Relaxed structures from a DFT study of the Al vacancy on Al-terminated C2/m CuAl(110)

They can include metastable forms and reference structures, such as a clean host or a free molecule. Learned potentials proposed many of the starting structures, and made any amorphous part.

A slab (Al38Cu33), relaxed in r2SCAN with the first 33 atoms held:
71
Lattice="10.0351 5.7622 0 -8.9345 5.7622 0 0 0 24" pbc="T T F"
Cu -4.288 2.912 6.5
Cu 2.035 2.912 6.5
Cu -0.576 8.674 6.5
Al -2.023 4.422 6.949
Al 4.3 4.422 6.949
Al 1.688 10.184 6.949
Al -2.507 1.618 7.41
Al -5.118 7.38 7.41
Al 1.205 7.38 7.41
Al -5.601 4.576 7.87
Al 0.722 4.576 7.87
Al 7.045 4.576 7.87
Cu -3.337 6.087 8.319
Cu 2.986 6.087 8.319
Cu 9.309 6.087 8.319
Al 1.253 1.687 8.703
Al -1.358 7.449 8.703
Al 4.965 7.449 8.703
Cu -3.384 3.515 8.879
Cu 2.939 3.515 8.879
Cu 0.328 9.277 8.879
Cu -7.628 4.92 9.288
Cu -1.304 4.92 9.288
Cu 5.019 4.92 9.288
Cu -5.548 6.326 9.696
Cu 0.775 6.326 9.696
Cu 7.098 6.326 9.696
Al -1.251 2.392 9.873
Al -3.862 8.154 9.873
Al 2.461 8.154 9.873
Cu -5.595 3.753 10.257
Cu 0.728 3.753 10.257
Cu -1.883 9.516 10.257
Al -3.302 5.267 10.726
Al 3.025 5.256 10.729
Al 0.396 11.011 10.749
Al 2.528 2.447 11.18
Al -0.06 8.22 11.166
Al 6.237 8.199 11.192
Al -6.903 5.449 11.698
Al -0.589 5.447 11.668
Al 5.758 5.436 11.704
Cu -4.64 6.899 12.103
Cu 1.705 6.893 12.068
Cu 8.019 6.883 12.092
Al -2.616 8.271 12.255
Al 0.014 2.501 12.374
Al 3.719 8.299 12.375
Cu -4.644 4.374 12.591
Cu 1.666 4.369 12.6
Cu -0.909 10.031 12.694
Cu -2.606 5.755 13.17
Cu 3.69 5.755 13.176
Cu 1.098 11.481 13.2
Cu -0.636 7.243 13.482
Cu 2.002 1.426 13.617
Al -2.507 3.169 13.608
Al 3.829 3.189 13.644
Cu 5.7 7.157 13.623
Al 1.196 8.943 13.653
Cu -6.811 4.497 14.031
Cu -0.506 4.495 13.988
Cu 5.856 4.46 14.005
Al 7.743 5.969 14.513
Al -4.84 6.104 14.53
Al 1.331 6.14 14.523
Al -2.785 7.819 14.819
Al -0.338 1.822 14.976
Al -4.735 3.517 15.045
Al 1.543 3.53 15.042
Al 3.378 7.63 14.962

A slab (Al38Cu33), relaxed in r2SCAN with the first 33 atoms held:
71
Lattice="10.0351 5.7622 0 -8.9345 5.7622 0 0 0 24" pbc="T T F"
Cu -4.288 2.912 6.5
Cu 2.035 2.912 6.5
Cu -0.576 8.674 6.5
Al -2.023 4.422 6.949
Al 4.3 4.422 6.949
Al 1.688 10.184 6.949
Al -2.507 1.618 7.41
Al -5.118 7.38 7.41
Al 1.205 7.38 7.41
Al -5.601 4.576 7.87
Al 0.722 4.576 7.87
Al 7.045 4.576 7.87
Cu -3.337 6.087 8.319
Cu 2.986 6.087 8.319
Cu 9.309 6.087 8.319
Al 1.253 1.687 8.703
Al -1.358 7.449 8.703
Al 4.965 7.449 8.703
Cu -3.384 3.515 8.879
Cu 2.939 3.515 8.879
Cu 0.328 9.277 8.879
Cu -7.628 4.92 9.288
Cu -1.304 4.92 9.288
Cu 5.019 4.92 9.288
Cu -5.548 6.326 9.696
Cu 0.775 6.326 9.696
Cu 7.098 6.326 9.696
Al -1.251 2.392 9.873
Al -3.862 8.154 9.873
Al 2.461 8.154 9.873
Cu -5.595 3.753 10.257
Cu 0.728 3.753 10.257
Cu -1.883 9.516 10.257
Al 3.025 5.25 10.722
Al 0.428 11.052 10.72
Al -3.324 5.244 10.751
Al 2.53 2.445 11.189
Al -3.808 2.459 11.183
Al -0.025 8.256 11.245
Al 5.738 5.445 11.685
Al -6.905 5.455 11.68
Al -0.587 5.458 11.687
Cu 1.702 6.845 12.07
Cu -4.643 6.885 12.092
Cu 8.024 6.915 12.061
Al -2.585 8.252 12.337
Al 3.635 8.327 12.296
Al 0.003 2.526 12.371
Cu -0.958 10.181 12.542
Cu 1.681 4.35 12.596
Cu -4.687 4.312 12.714
Cu -2.63 5.719 13.201
Cu 3.722 5.71 13.173
Cu 1.067 11.481 13.235
Cu 5.64 7.259 13.489
Cu 1.984 1.417 13.634
Al -2.554 3.192 13.649
Al 3.842 3.152 13.646
Cu -0.634 7.16 13.579
Cu 1.299 8.795 13.629
Cu 5.875 4.447 14.014
Cu -0.509 4.483 14.017
Al -6.909 4.578 14.281
Al -4.809 6.092 14.534
Al 1.414 6.118 14.494
Al 7.623 6.174 14.502
Al 3.483 7.693 14.835
Al -0.806 9.326 14.859
Al -0.37 1.914 14.962
Al -2.824 7.693 14.963
Al 1.579 3.54 15.055

A slab (Al38Cu33), relaxed in r2SCAN with the first 33 atoms held:
71
Lattice="10.0351 5.7622 0 -8.9345 5.7622 0 0 0 24" pbc="T T F"
Cu -4.288 2.912 6.5
Cu 2.035 2.912 6.5
Cu -0.576 8.674 6.5
Al -2.023 4.422 6.949
Al 4.3 4.422 6.949
Al 1.688 10.184 6.949
Al -2.507 1.618 7.41
Al -5.118 7.38 7.41
Al 1.205 7.38 7.41
Al -5.601 4.576 7.87
Al 0.722 4.576 7.87
Al 7.045 4.576 7.87
Cu -3.337 6.087 8.319
Cu 2.986 6.087 8.319
Cu 9.309 6.087 8.319
Al 1.253 1.687 8.703
Al -1.358 7.449 8.703
Al 4.965 7.449 8.703
Cu -3.384 3.515 8.879
Cu 2.939 3.515 8.879
Cu 0.328 9.277 8.879
Cu -7.628 4.92 9.288
Cu -1.304 4.92 9.288
Cu 5.019 4.92 9.288
Cu -5.548 6.326 9.696
Cu 0.775 6.326 9.696
Cu 7.098 6.326 9.696
Al -1.251 2.392 9.873
Al -3.862 8.154 9.873
Al 2.461 8.154 9.873
Cu -5.595 3.753 10.257
Cu 0.728 3.753 10.257
Cu -1.883 9.516 10.257
Al -3.296 5.256 10.725
Al 0.412 11.024 10.729
Al 2.995 5.238 10.757
Al 2.551 2.464 11.176
Al -0.086 8.204 11.184
Al 6.235 8.21 11.181
Al -6.909 5.449 11.671
Al -0.565 5.441 11.67
Al 5.731 5.449 11.696
Cu -4.604 6.89 12.066
Cu 1.676 6.873 12.097
Cu 8.005 6.895 12.07
Al 0.019 2.473 12.264
Al -2.609 8.306 12.37
Al 3.717 8.266 12.38
Cu -4.643 4.37 12.611
Cu -0.939 10.131 12.58
Cu 1.639 4.282 12.744
Cu -2.602 5.734 13.188
Cu 3.691 5.717 13.204
Cu 1.104 11.488 13.188
Cu 1.981 1.464 13.464
Al 3.791 3.186 13.649
Cu -0.618 7.185 13.623
Cu 5.675 7.172 13.625
Al 1.216 8.933 13.611
Al -2.532 3.107 13.661
Cu -6.821 4.511 13.993
Cu 5.828 4.499 14.021
Al -0.503 4.589 14.282
Cu -0.44 2.051 14.545
Al 1.511 6.106 14.545
Al 7.809 6.107 14.51
Al -4.993 6.162 14.525
Al 3.448 7.638 15.015
Al -2.952 7.66 14.958
Al -1.022 9.307 15.047
Al -4.756 3.58 15.069

A slab (Al38Cu33), relaxed in r2SCAN with the first 33 atoms held:
71
Lattice="10.0351 5.7622 0 -8.9345 5.7622 0 0 0 24" pbc="T T F"
Cu -4.288 2.912 6.5
Cu 2.035 2.912 6.5
Cu -0.576 8.674 6.5
Al -2.023 4.422 6.949
Al 4.3 4.422 6.949
Al 1.688 10.184 6.949
Al -2.507 1.618 7.41
Al -5.118 7.38 7.41
Al 1.205 7.38 7.41
Al -5.601 4.576 7.87
Al 0.722 4.576 7.87
Al 7.045 4.576 7.87
Cu -3.337 6.087 8.319
Cu 2.986 6.087 8.319
Cu 9.309 6.087 8.319
Al 1.253 1.687 8.703
Al -1.358 7.449 8.703
Al 4.965 7.449 8.703
Cu -3.384 3.515 8.879
Cu 2.939 3.515 8.879
Cu 0.328 9.277 8.879
Cu -7.628 4.92 9.288
Cu -1.304 4.92 9.288
Cu 5.019 4.92 9.288
Cu -5.548 6.326 9.696
Cu 0.775 6.326 9.696
Cu 7.098 6.326 9.696
Al -1.251 2.392 9.873
Al -3.862 8.154 9.873
Al 2.461 8.154 9.873
Cu -5.595 3.753 10.257
Cu 0.728 3.753 10.257
Cu -1.883 9.516 10.257
Al -3.313 5.271 10.726
Al 3.038 5.277 10.728
Al 0.413 11.023 10.719
Al 2.513 2.443 11.184
Al -3.781 2.457 11.18
Al -0.078 8.208 11.173
Al -6.901 5.411 11.68
Al -0.587 5.469 11.662
Al 5.759 5.463 11.705
Cu -4.643 6.897 12.092
Cu 1.691 6.894 12.097
Cu 8.042 6.92 12.066
Al -2.619 8.296 12.343
Al 3.731 8.26 12.361
Al -0.026 2.507 12.528
Cu 1.664 4.366 12.55
Cu -4.634 4.348 12.609
Cu -0.94 10.099 12.561
Cu 1.105 11.485 13.144
Cu 3.707 5.727 13.189
Cu -2.62 5.802 13.157
Cu 2.039 1.375 13.522
Al -2.485 3.212 13.621
Cu -0.607 7.225 13.601
Cu 5.704 7.208 13.616
Al 1.226 8.949 13.602
Al 3.756 3.192 13.665
Cu -6.801 4.478 14.011
Cu 5.813 4.461 14.002
Cu -0.538 4.626 13.967
Al 7.774 6.09 14.39
Al 1.43 5.983 14.535
Al -4.897 6.077 14.542
Al 1.223 3.242 14.876
Al -2.931 7.689 14.945
Al 3.383 7.602 14.964
Al -4.741 3.498 15.082
Al -0.997 9.348 15.054
